Relaxed structures from a DFT study of Sc in place of Al paired with Sc in place of Al at the 180° domain wall on (21-30) in wurtzite AlN

They can include metastable forms and reference structures, such as a clean host or a free molecule. Learned potentials proposed many of the starting structures, and made any amorphous part.

The defect with the wall at one place (Al106N108Sc2), relaxed in r2SCAN+rVV10:
216
Lattice="9.9454 0 0 0 8.2116 0 -0.0002 2.931 27.5021" pbc="T T T"
N 2.641 0.238 0.387
N 7.612 0.244 0.391
Al 4.555 0.251 0.392
Al 9.525 0.253 0.401
N 0.159 1.978 0.743
Al 2.073 1.967 0.735
N 5.123 1.982 0.728
Al 7.037 1.972 0.734
N 2.636 5.527 1.407
Al 4.556 5.53 1.415
N 7.608 5.53 1.411
Al 9.526 5.532 1.421
N 0.167 7.278 1.725
Al 2.052 7.271 1.712
N 5.139 7.278 1.72
Al 7.024 7.274 1.713
N 2.652 2.59 2.402
Al 4.54 2.588 2.395
N 7.623 2.591 2.401
Al 9.512 2.588 2.401
N 0.165 4.34 2.737
Al 2.055 4.345 2.728
N 5.137 4.34 2.734
Al 7.027 4.346 2.73
N 2.646 7.867 3.407
Al 4.542 7.869 3.412
N 7.619 7.868 3.408
Al 9.514 7.869 3.414
Al 2.057 1.411 3.749
N 5.133 1.413 3.747
Al 7.029 1.412 3.749
N 0.161 1.413 3.751
N 2.647 4.931 4.422
Al 4.542 4.93 4.425
N 7.62 4.931 4.423
Al 9.515 4.93 4.426
N 0.161 6.688 4.756
Al 2.058 6.69 4.755
N 5.133 6.689 4.756
Al 7.03 6.69 4.756
N 2.647 2 5.438
Al 4.545 1.998 5.438
N 7.619 2.001 5.438
Al 9.517 1.999 5.438
N 0.161 3.757 5.771
Al 2.056 3.758 5.769
N 5.133 3.757 5.772
Al 7.029 3.759 5.769
N 2.647 7.274 6.447
Al 4.543 7.276 6.446
N 7.619 7.275 6.447
Al 9.516 7.277 6.445
N 0.16 0.821 6.782
Al 2.055 0.82 6.78
N 5.133 0.821 6.786
Al 7.028 0.82 6.781
N 2.652 4.348 7.458
Al 4.542 4.343 7.465
N 7.624 4.349 7.46
Al 9.514 4.343 7.464
N 0.164 6.097 7.792
Al 2.054 6.099 7.799
N 5.137 6.097 7.795
Al 7.026 6.1 7.8
N 2.655 1.411 8.47
Al 4.539 1.416 8.48
N 7.626 1.412 8.472
Al 9.511 1.417 8.474
N 0.152 3.159 8.781
Al 2.071 3.158 8.777
N 5.122 3.16 8.787
Al 7.041 3.159 8.778
N 2.641 6.702 9.466
Al 4.554 6.716 9.464
N 7.611 6.707 9.466
Al 9.525 6.718 9.458
N 0.16 8.445 9.787
Al 2.073 8.434 9.793
N 5.123 8.447 9.803
Al 7.037 8.437 9.796
Al 0.253 3.769 10.555
N 2.167 3.757 10.555
Al 5.226 3.77 10.562
N 7.139 3.76 10.555
Al 2.74 5.487 10.895
N 4.654 5.501 10.895
Al 7.712 5.489 10.894
N 9.626 5.498 10.881
Al 0.253 9.05 11.554
N 2.173 9.045 11.568
Al 5.221 9.048 11.58
N 7.138 9.048 11.568
Al 2.755 2.577 11.879
N 4.64 2.585 11.89
Al 7.725 2.578 11.877
N 9.612 2.578 11.875
Al 0.264 6.102 12.545
N 2.155 6.107 12.564
Al 5.24 6.106 12.562
N 7.13 6.109 12.565
Al 2.752 7.863 12.891
N 4.639 7.859 12.9
Al 7.724 7.867 12.885
N 9.614 7.861 12.855
Al 0.266 3.162 13.566
N 2.162 3.169 13.577
Al 5.237 3.174 13.583
N 7.132 3.171 13.573
Al 2.75 4.928 13.915
N 4.645 4.931 13.917
Al 7.723 4.926 13.912
N 9.619 4.908 13.882
Al 0.265 8.45 14.533
N 2.165 8.447 14.591
Al 5.236 8.457 14.587
N 7.122 8.462 14.573
Al 2.746 1.998 14.934
N 4.643 2.001 14.935
Al 7.72 1.999 14.928
N 9.624 1.991 14.927
Al 0.263 5.503 15.56
N 2.165 5.521 15.607
Al 5.235 5.51 15.61
N 7.123 5.505 15.605
N 9.565 7.232 15.769
Al 2.785 7.276 15.939
N 4.679 7.278 15.944
Al 7.693 7.27 15.905
Al 0.264 2.619 16.615
N 2.164 2.584 16.634
Al 5.236 2.595 16.625
N 7.126 2.596 16.614
N 9.626 4.364 16.938
Al 2.747 4.349 16.969
N 4.64 4.349 16.971
Al 7.726 4.349 16.963
Sc 0.21 7.88 17.601
Al 5.25 7.875 17.644
N 7.174 7.88 17.635
N 2.287 7.863 17.652
Al 2.782 9.639 17.998
N 4.677 9.641 17.997
Al 7.696 9.671 18.001
N 9.573 9.792 18.03
Al 0.265 4.893 18.654
N 2.171 4.936 18.671
Al 5.238 4.913 18.669
N 7.12 4.901 18.663
N 9.525 6.568 18.98
Al 2.818 6.685 19.013
N 4.716 6.689 19.015
Al 7.667 6.665 19.006
N 2.17 10.213 19.697
Al 5.237 10.225 19.701
N 7.117 10.227 19.701
Al 0.264 10.276 19.718
Al 2.747 3.767 20.041
N 4.638 3.767 20.041
Al 7.73 3.766 20.041
N 9.629 3.8 20.065
N 2.287 7.272 20.716
Al 5.25 7.28 20.729
N 7.175 7.279 20.735
Sc 0.21 7.262 20.76
Al 2.782 9.048 21.059
N 4.677 9.049 21.062
Al 7.698 9.078 21.07
N 9.574 9.191 21.094
N 2.164 4.344 21.743
Al 5.237 4.333 21.738
N 7.126 4.326 21.738
Al 0.261 4.317 21.782
Al 2.785 6.095 22.091
N 4.68 6.098 22.089
Al 7.694 6.077 22.12
N 9.565 6 22.234
Al 0.263 9.643 22.79
N 2.166 9.62 22.755
Al 5.235 9.626 22.77
N 7.125 9.626 22.778
Al 2.751 3.171 23.098
N 4.644 3.173 23.099
Al 7.726 3.17 23.105
N 9.62 3.166 23.142
Al 0.264 6.669 23.837
N 2.166 6.682 23.779
Al 5.236 6.69 23.788
N 7.122 6.689 23.801
Al 2.75 8.443 24.11
N 4.643 8.448 24.117
Al 7.724 8.444 24.117
N 9.624 8.439 24.124
Al 0.265 3.759 24.822
N 2.157 3.76 24.792
Al 5.238 3.757 24.796
N 7.128 3.764 24.794
Al 2.755 5.51 25.141
N 4.641 5.51 25.134
Al 7.726 5.513 25.15
N 9.614 5.504 25.183
Al 0.268 9.04 25.823
N 2.153 9.033 25.805
Al 5.241 9.041 25.813
N 7.128 9.036 25.81
Al 2.739 10.781 26.111
N 4.658 10.785 26.118
Al 7.71 10.784 26.115
N 9.63 10.781 26.133
Al 0.256 6.132 26.83
N 2.17 6.118 26.809
Al 5.223 6.131 26.803
N 7.135 6.122 26.812
Al 2.741 7.85 27.134
N 4.653 7.862 27.139
Al 7.711 7.851 27.139
N 9.626 7.862 27.149

The defect with the wall at one place (Al106N108Sc2), relaxed in r2SCAN+rVV10:
216
Lattice="9.9454 0 0 0 8.2116 0 -0.0002 2.931 27.5021" pbc="T T T"
N 2.647 0.241 0.362
N 7.619 0.238 0.363
Al 9.533 0.249 0.362
Al 4.56 0.251 0.369
N 0.16 1.978 0.688
Al 2.074 1.97 0.701
N 5.132 1.981 0.702
Al 7.046 1.967 0.703
N 2.648 5.529 1.375
Al 4.565 5.529 1.387
N 7.614 5.526 1.376
Al 9.533 5.53 1.362
N 0.174 7.27 1.683
Al 2.061 7.27 1.684
N 5.146 7.277 1.697
Al 7.031 7.269 1.686
N 2.656 2.589 2.373
Al 4.546 2.587 2.37
N 7.631 2.587 2.372
Al 9.522 2.583 2.353
N 0.173 4.342 2.662
Al 2.062 4.348 2.693
N 5.146 4.339 2.708
Al 7.034 4.343 2.699
N 2.654 7.863 3.381
Al 4.549 7.866 3.39
N 7.624 7.861 3.385
Al 9.52 7.854 3.374
N 0.167 1.388 3.69
Al 2.063 1.406 3.72
N 5.141 1.412 3.724
Al 7.036 1.408 3.722
Al 9.521 4.93 4.341
N 2.665 4.942 4.381
Al 4.55 4.938 4.395
N 7.621 4.928 4.399
N 0.162 6.683 4.735
Al 2.067 6.691 4.736
N 5.143 6.693 4.743
Al 7.039 6.69 4.742
N 2.663 1.986 5.413
Al 4.551 1.991 5.418
N 7.621 2.002 5.415
Al 9.523 1.983 5.368
N 0.221 3.712 5.576
Al 2.093 3.751 5.713
Al 7.001 3.756 5.747
N 5.107 3.759 5.751
N 2.66 7.288 6.422
Al 4.55 7.287 6.432
N 7.622 7.276 6.441
Al 9.522 7.31 6.423
N 0.16 0.844 6.745
Al 2.06 0.829 6.771
N 5.146 0.83 6.779
Al 7.038 0.83 6.777
N 2.612 4.36 7.442
Sc 9.575 4.36 7.408
N 7.499 4.344 7.46
Al 4.536 4.355 7.451
N 5.109 6.122 7.804
Al 7.004 6.12 7.806
Al 2.09 6.151 7.809
N 0.213 6.272 7.837
N 2.666 1.381 8.471
Al 4.548 1.393 8.477
N 7.615 1.416 8.478
Al 9.521 1.373 8.462
N 0.261 3.048 8.788
Al 2.119 3.145 8.815
N 5.069 3.169 8.822
Al 6.968 3.166 8.82
N 2.668 6.707 9.509
Al 4.549 6.705 9.508
N 7.616 6.693 9.505
Al 9.522 6.756 9.525
Al 2.056 8.458 9.849
N 5.148 8.459 9.848
Al 7.039 8.459 9.849
N 0.157 8.492 9.872
N 2.611 3.76 10.543
Al 4.536 3.76 10.537
N 7.498 3.752 10.523
Sc 9.576 3.743 10.568
N 5.109 5.53 10.87
Al 7.003 5.529 10.867
Al 2.089 5.558 10.878
N 0.212 5.671 10.901
N 2.66 9.018 11.546
Al 4.549 9.025 11.545
N 7.622 9.036 11.551
Al 9.525 9.009 11.589
Al 2.092 2.558 11.927
N 5.106 2.578 11.897
Al 7 2.575 11.899
N 0.221 2.48 12.042
N 2.661 6.106 12.586
Al 4.551 6.107 12.577
N 7.62 6.101 12.563
Al 9.523 6.124 12.598
N 0.165 7.858 12.949
Al 2.059 7.862 12.912
N 5.142 7.866 12.907
Al 7.034 7.863 12.906
Al 9.522 3.149 13.645
N 2.663 3.17 13.609
Al 4.55 3.171 13.596
N 7.62 3.162 13.586
N 0.161 4.92 13.932
Al 2.061 4.925 13.924
N 5.142 4.929 13.924
Al 7.036 4.924 13.918
Al 4.547 8.449 14.603
N 2.657 8.456 14.602
N 7.629 8.452 14.6
Al 9.52 8.451 14.629
N 5.145 1.991 14.942
Al 7.031 1.991 14.949
N 0.171 1.985 14.991
Al 2.059 1.994 14.957
N 2.658 5.517 15.617
Al 4.544 5.522 15.621
N 7.632 5.514 15.612
Al 9.517 5.521 15.631
N 0.155 7.262 15.94
Al 2.075 7.266 15.923
N 5.128 7.266 15.925
Al 7.046 7.262 15.919
N 2.65 2.603 16.619
Al 4.561 2.612 16.61
N 7.615 2.599 16.617
Al 9.53 2.613 16.637
Al 2.074 4.332 16.946
N 5.132 4.343 16.946
Al 7.045 4.33 16.942
N 0.159 4.343 16.956
Al 0.26 7.876 17.711
N 2.174 7.868 17.7
Al 5.231 7.875 17.701
N 7.144 7.862 17.697
Al 2.748 9.595 18.043
N 4.663 9.605 18.038
Al 7.713 9.59 18.044
N 9.626 9.602 18.052
Al 0.259 4.944 18.731
N 2.178 4.942 18.721
Al 5.23 4.942 18.724
N 7.149 4.939 18.717
Al 2.762 6.686 19.023
N 4.646 6.69 19.029
Al 7.733 6.683 19.021
N 9.618 6.69 19.035
Al 0.273 10.211 19.71
N 2.163 10.215 19.711
Al 5.245 10.212 19.704
N 7.133 10.214 19.711
Al 2.759 3.759 20.039
N 4.648 3.753 20.044
Al 7.73 3.757 20.038
N 9.621 3.752 20.046
Al 0.271 7.281 20.724
N 2.167 7.28 20.718
Al 5.244 7.28 20.721
N 7.139 7.279 20.716
Al 2.756 9.036 21.059
N 4.652 9.037 21.057
Al 7.729 9.035 21.058
N 9.625 9.036 21.06
Al 0.271 4.342 21.735
N 2.166 4.343 21.732
Al 5.243 4.342 21.734
N 7.138 4.343 21.731
Al 2.755 6.102 22.065
N 4.653 6.101 22.065
Al 7.727 6.102 22.065
N 9.625 6.1 22.066
Al 0.269 9.623 22.748
N 2.167 9.624 22.748
Al 5.241 9.622 22.747
N 7.138 9.623 22.747
Al 2.757 3.171 23.079
N 4.652 3.169 23.082
Al 7.729 3.17 23.078
N 9.625 3.169 23.081
Al 0.27 6.688 23.754
N 2.167 6.687 23.757
Al 5.242 6.688 23.755
N 7.139 6.686 23.756
Al 2.758 8.444 24.09
N 4.653 8.445 24.095
Al 7.73 8.443 24.09
N 9.626 8.444 24.092
Al 0.272 3.754 24.773
N 2.162 3.76 24.769
Al 5.244 3.754 24.775
N 7.134 3.76 24.768
Al 2.76 5.512 25.11
N 4.649 5.509 25.105
Al 7.732 5.511 25.109
N 9.621 5.509 25.101
Al 0.274 9.04 25.784
N 2.16 9.035 25.781
Al 5.247 9.04 25.789
N 7.13 9.034 25.779
Al 2.744 10.782 26.088
N 4.663 10.784 26.096
Al 7.715 10.781 26.086
N 9.634 10.782 26.091
Al 0.261 6.129 26.767
N 2.175 6.119 26.776
Al 5.231 6.128 26.774
N 7.145 6.114 26.775
Al 2.749 7.849 27.106
Al 7.712 7.845 27.102
N 4.662 7.858 27.113
N 9.625 7.857 27.096

The defect with the wall at one place (Al106N108Sc2), relaxed in r2SCAN+rVV10:
216
Lattice="9.9454 0 0 0 8.2116 0 -0.0002 2.931 27.5021" pbc="T T T"
N 2.64 0.241 0.375
N 7.611 0.242 0.375
Al 4.553 0.252 0.38
Al 9.525 0.253 0.381
N 0.153 1.982 0.713
Al 2.067 1.969 0.716
N 5.124 1.982 0.713
Al 7.038 1.97 0.716
N 2.636 5.527 1.394
Al 4.555 5.529 1.402
N 7.608 5.528 1.394
Al 9.527 5.53 1.401
N 0.167 7.277 1.702
Al 2.051 7.272 1.697
N 5.138 7.278 1.705
Al 7.023 7.272 1.696
N 2.649 2.589 2.384
Al 4.538 2.587 2.379
N 7.622 2.59 2.384
Al 9.511 2.587 2.378
N 0.164 4.338 2.717
Al 2.054 4.344 2.713
N 5.136 4.339 2.72
Al 7.026 4.345 2.713
N 2.645 7.867 3.391
Al 4.54 7.869 3.396
N 7.617 7.868 3.389
Al 9.513 7.869 3.39
N 0.159 1.412 3.73
Al 2.056 1.411 3.734
N 5.131 1.413 3.733
Al 7.028 1.412 3.733
N 2.646 4.929 4.407
Al 4.541 4.929 4.41
N 7.618 4.93 4.407
Al 9.514 4.928 4.406
N 0.16 6.686 4.726
Al 2.058 6.688 4.738
N 5.13 6.688 4.739
Al 7.028 6.69 4.734
N 2.645 1.998 5.425
Al 4.543 1.998 5.425
N 7.618 2 5.423
Al 9.516 1.997 5.421
N 0.158 3.755 5.752
Al 2.053 3.757 5.754
N 5.133 3.757 5.759
Al 7.029 3.758 5.756
N 2.645 7.273 6.43
Al 4.539 7.278 6.427
N 7.617 7.277 6.422
Al 9.514 7.275 6.408
N 0.157 0.814 6.765
Al 2.053 0.815 6.768
N 5.131 0.821 6.775
Al 7.027 0.82 6.767
N 2.651 4.346 7.443
N 7.623 4.35 7.45
Al 9.516 4.339 7.448
Al 4.539 4.343 7.45
N 0.166 6.101 7.747
Al 2.055 6.099 7.787
N 5.13 6.099 7.774
Al 7.015 6.104 7.771
N 2.651 1.397 8.463
Al 4.534 1.414 8.47
N 7.625 1.414 8.459
Al 9.513 1.405 8.461
N 0.169 3.137 8.744
Al 2.083 3.15 8.76
N 5.113 3.161 8.776
Al 7.035 3.159 8.767
Al 4.569 6.723 9.449
N 7.576 6.729 9.432
Al 9.49 6.726 9.387
N 2.652 6.695 9.458
N 0.153 8.435 9.799
Al 2.072 8.423 9.797
N 5.114 8.458 9.805
Al 7.026 8.454 9.791
Al 0.254 3.749 10.506
N 7.124 3.748 10.549
N 2.175 3.756 10.544
Al 5.223 3.761 10.557
N 9.573 5.448 10.709
Al 7.68 5.488 10.844
Al 2.785 5.478 10.884
N 4.696 5.507 10.881
N 2.172 9.04 11.578
Al 0.249 9.081 11.569
Al 5.221 9.059 11.583
N 7.131 9.061 11.565
Al 2.75 2.58 11.883
N 4.631 2.591 11.897
Al 7.729 2.586 11.88
N 9.618 2.603 11.861
Sc 0.215 6.127 12.509
N 2.285 6.102 12.572
Al 5.256 6.118 12.562
N 7.17 6.126 12.555
Al 2.782 7.877 12.916
N 4.67 7.877 12.922
Al 7.696 7.915 12.92
N 9.567 8.03 12.957
Al 0.267 3.138 13.578
N 7.12 3.145 13.585
N 2.17 3.175 13.59
Al 5.239 3.158 13.595
N 9.527 4.814 13.893
Al 2.816 4.924 13.934
N 4.715 4.932 13.934
Al 7.669 4.907 13.925
Al 0.264 8.516 14.642
N 2.169 8.451 14.618
Al 5.236 8.465 14.625
N 7.115 8.467 14.623
Al 2.745 2.007 14.961
N 4.637 2.007 14.961
Al 7.728 2.008 14.962
N 9.628 2.041 14.985
N 2.286 5.512 15.636
Al 5.251 5.521 15.649
Sc 0.208 5.504 15.677
N 7.176 5.521 15.655
Al 2.781 7.288 15.98
N 4.676 7.289 15.984
Al 7.696 7.319 15.992
N 9.573 7.432 16.015
Al 0.26 2.559 16.703
N 2.163 2.584 16.665
Al 5.236 2.574 16.66
N 7.125 2.567 16.66
Al 2.785 4.336 17.011
N 4.679 4.339 17.009
Al 7.694 4.319 17.04
N 9.565 4.243 17.153
Al 0.264 7.884 17.709
N 2.165 7.86 17.675
Al 5.235 7.867 17.689
N 7.124 7.866 17.698
Al 2.749 9.622 18.023
N 4.643 9.624 18.021
Al 7.724 9.621 18.029
N 9.62 9.617 18.063
N 2.165 4.926 18.699
Al 5.235 4.931 18.71
N 7.121 4.933 18.721
Al 0.264 4.91 18.757
Al 2.747 6.689 19.035
N 4.642 6.69 19.036
Al 7.722 6.689 19.041
N 9.623 6.682 19.044
Al 0.262 10.212 19.739
N 2.16 10.209 19.717
Al 5.235 10.21 19.714
N 7.131 10.212 19.718
N 9.618 3.75 20.102
Al 2.751 3.754 20.057
N 4.644 3.755 20.056
Al 7.723 3.756 20.065
Al 0.262 7.276 20.737
N 2.159 7.276 20.727
Al 5.236 7.277 20.728
N 7.133 7.277 20.732
Al 2.75 9.034 21.067
N 4.647 9.035 21.066
Al 7.721 9.036 21.069
N 9.618 9.031 21.08
N 2.162 4.345 21.748
Al 5.234 4.343 21.746
Al 0.265 4.343 21.771
N 7.129 4.345 21.752
Al 2.75 6.103 22.08
N 4.646 6.103 22.079
Al 7.721 6.102 22.083
N 9.619 6.103 22.088
Al 0.262 9.621 22.768
N 2.16 9.623 22.759
Al 5.235 9.622 22.759
N 7.132 9.623 22.761
Al 2.752 3.169 23.094
N 4.646 3.169 23.095
Al 7.723 3.17 23.096
N 9.618 3.167 23.11
Al 0.263 6.691 23.775
N 2.16 6.688 23.771
Al 5.236 6.689 23.769
N 7.132 6.688 23.773
Al 2.752 8.444 24.105
N 4.647 8.446 24.109
Al 7.724 8.444 24.106
N 9.619 8.445 24.115
Al 0.266 3.755 24.797
N 2.156 3.761 24.784
Al 5.237 3.755 24.788
N 7.127 3.761 24.785
Al 2.753 5.513 25.124
N 4.642 5.511 25.118
Al 7.725 5.513 25.125
N 9.615 5.51 25.122
Al 0.268 9.04 25.808
N 2.153 9.035 25.797
Al 5.24 9.04 25.804
N 7.125 9.035 25.797
Al 2.738 10.782 26.101
N 4.656 10.784 26.108
Al 7.709 10.783 26.102
N 9.629 10.783 26.113
Al 0.253 6.131 26.789
N 2.167 6.118 26.791
Al 5.225 6.131 26.787
N 7.139 6.119 26.791
Al 2.739 7.848 27.122
Al 7.711 7.848 27.122
N 4.652 7.86 27.127
N 9.625 7.859 27.128

The defect with the wall at one place (Al106N108Sc2), relaxed in r2SCAN+rVV10:
216
Lattice="9.9454 0 0 0 8.2116 0 -0.0002 2.931 27.5021" pbc="T T T"
N 2.642 0.242 0.375
N 7.613 0.242 0.376
Al 4.555 0.252 0.38
Al 9.527 0.253 0.38
N 0.155 1.981 0.711
Al 2.069 1.97 0.715
N 5.126 1.982 0.713
Al 7.04 1.97 0.716
N 2.639 5.528 1.394
Al 4.558 5.529 1.402
N 7.611 5.528 1.395
Al 9.53 5.529 1.4
N 0.17 7.277 1.7
Al 2.055 7.272 1.696
N 5.141 7.277 1.706
Al 7.026 7.272 1.697
N 2.654 2.59 2.382
Al 4.542 2.587 2.379
N 7.625 2.591 2.383
Al 9.515 2.588 2.375
N 0.168 4.338 2.715
Al 2.058 4.345 2.713
N 5.14 4.339 2.721
Al 7.03 4.345 2.714
N 2.651 7.867 3.39
Al 4.545 7.868 3.397
N 7.621 7.867 3.39
Al 9.517 7.869 3.387
N 0.164 1.412 3.725
Al 2.061 1.411 3.731
N 5.137 1.413 3.732
Al 7.033 1.411 3.732
N 2.652 4.929 4.407
Al 4.547 4.929 4.412
N 7.623 4.93 4.407
Al 9.52 4.929 4.403
N 0.166 6.687 4.722
Al 2.064 6.689 4.737
N 5.137 6.688 4.742
Al 7.033 6.69 4.737
N 2.652 1.998 5.42
Al 4.549 1.997 5.423
N 7.625 1.999 5.42
Al 9.522 1.996 5.414
N 0.167 3.752 5.745
Al 2.063 3.755 5.755
N 5.139 3.755 5.761
Al 7.036 3.757 5.758
N 2.657 7.277 6.427
Al 4.552 7.276 6.436
N 7.623 7.278 6.428
Al 9.521 7.277 6.404
N 0.166 0.816 6.757
Al 2.063 0.821 6.766
N 5.139 0.825 6.774
Al 7.033 0.824 6.767
N 2.653 4.339 7.447
N 7.628 4.342 7.448
Al 9.527 4.339 7.432
Al 4.549 4.343 7.451
N 0.17 6.104 7.733
Al 2.065 6.099 7.771
N 5.142 6.1 7.788
Al 7.035 6.1 7.775
Al 9.52 1.394 8.45
N 2.659 1.408 8.458
Al 4.547 1.409 8.469
N 7.629 1.413 8.46
N 0.173 3.137 8.762
Al 2.062 3.16 8.798
N 5.144 3.166 8.804
Al 7.032 3.167 8.8
Al 9.522 6.699 9.412
N 2.675 6.691 9.462
Al 4.555 6.697 9.485
N 7.634 6.698 9.466
N 0.16 8.434 9.788
Al 2.083 8.433 9.785
N 5.125 8.443 9.797
Al 7.045 8.445 9.788
Al 9.53 3.762 10.416
N 2.659 3.759 10.466
Al 4.57 3.784 10.479
N 7.615 3.777 10.468
N 0.202 5.469 10.626
Al 2.095 5.493 10.777
N 5.15 5.521 10.823
Al 7.057 5.512 10.797
N 2.175 9.037 11.567
Al 0.26 9.088 11.558
Al 5.222 9.058 11.573
N 7.127 9.06 11.561
Al 2.743 2.56 11.911
N 4.652 2.574 11.917
Al 7.72 2.571 11.911
N 9.639 2.596 11.879
Sc 0.091 6.123 12.537
N 2.222 6.098 12.562
Al 5.245 6.127 12.599
N 7.216 6.134 12.587
Al 2.758 7.855 12.901
N 4.655 7.873 12.918
Al 7.696 7.93 12.928
N 9.563 8.056 12.956
Al 0.267 3.13 13.579
N 7.108 3.148 13.591
N 2.163 3.175 13.591
Al 5.232 3.159 13.592
N 9.512 4.787 13.928
Al 2.79 4.933 13.909
N 4.695 4.933 13.931
Al 7.662 4.9 13.947
Al 0.262 8.518 14.644
N 2.166 8.45 14.612
Al 5.222 8.469 14.624
N 7.103 8.472 14.626
Al 2.74 2.005 14.962
N 4.63 2.011 14.964
Al 7.723 2.008 14.97
N 9.622 2.038 14.992
N 2.285 5.51 15.63
Sc 0.211 5.501 15.689
Al 5.233 5.52 15.653
N 7.156 5.52 15.664
Al 2.773 7.288 15.976
N 4.667 7.291 15.983
Al 7.686 7.318 15.992
N 9.564 7.428 16.012
Al 0.253 2.558 16.706
N 2.156 2.584 16.665
Al 5.229 2.574 16.662
N 7.118 2.568 16.665
Al 2.778 4.335 17.009
N 4.671 4.338 17.012
Al 7.685 4.32 17.045
N 9.556 4.241 17.16
Al 0.255 7.883 17.708
N 2.156 7.859 17.672
Al 5.228 7.867 17.689
N 7.117 7.866 17.699
Al 2.742 9.621 18.023
N 4.636 9.624 18.023
Al 7.718 9.621 18.031
N 9.613 9.615 18.065
N 2.159 4.925 18.698
Al 5.228 4.931 18.712
N 7.114 4.933 18.725
Al 0.257 4.91 18.761
Al 2.741 6.688 19.034
N 4.635 6.691 19.036
Al 7.715 6.689 19.042
N 9.617 6.682 19.044
Al 0.257 10.211 19.74
N 2.155 10.208 19.717
Al 5.229 10.21 19.715
N 7.126 10.212 19.72
N 9.613 3.749 20.105
Al 2.745 3.754 20.057
N 4.638 3.755 20.057
Al 7.718 3.756 20.068
Al 0.257 7.276 20.738
N 2.154 7.276 20.727
Al 5.231 7.277 20.728
N 7.128 7.278 20.733
Al 2.745 9.034 21.068
N 4.642 9.035 21.067
Al 7.717 9.036 21.071
N 9.613 9.03 21.081
N 2.158 4.345 21.748
Al 5.23 4.343 21.747
Al 0.262 4.343 21.773
N 7.125 4.345 21.754
Al 2.747 6.103 22.08
N 4.643 6.103 22.079
Al 7.718 6.102 22.084
N 9.615 6.102 22.089
Al 0.259 9.621 22.769
N 2.157 9.623 22.76
Al 5.231 9.622 22.759
N 7.129 9.623 22.762
Al 2.749 3.169 23.094
N 4.643 3.169 23.096
Al 7.72 3.17 23.098
N 9.615 3.166 23.111
Al 0.261 6.691 23.775
N 2.158 6.688 23.771
Al 5.234 6.689 23.769
N 7.13 6.688 23.774
Al 2.75 8.444 24.105
N 4.645 8.446 24.11
Al 7.722 8.444 24.107
N 9.617 8.445 24.116
Al 0.265 3.755 24.797
N 2.155 3.761 24.784
Al 5.236 3.755 24.789
N 7.126 3.761 24.786
Al 2.753 5.513 25.124
N 4.641 5.51 25.119
Al 7.725 5.513 25.126
N 9.614 5.51 25.122
Al 0.268 9.04 25.808
N 2.153 9.035 25.797
Al 5.24 9.04 25.804
N 7.125 9.035 25.798
Al 2.738 10.782 26.101
N 4.657 10.784 26.109
Al 7.709 10.782 26.102
N 9.628 10.783 26.112
Al 0.254 6.131 26.788
N 2.168 6.119 26.79
Al 5.226 6.13 26.787
N 7.139 6.119 26.791
Al 2.74 7.849 27.122
Al 7.712 7.848 27.123
N 4.654 7.859 27.128
N 9.625 7.858 27.128
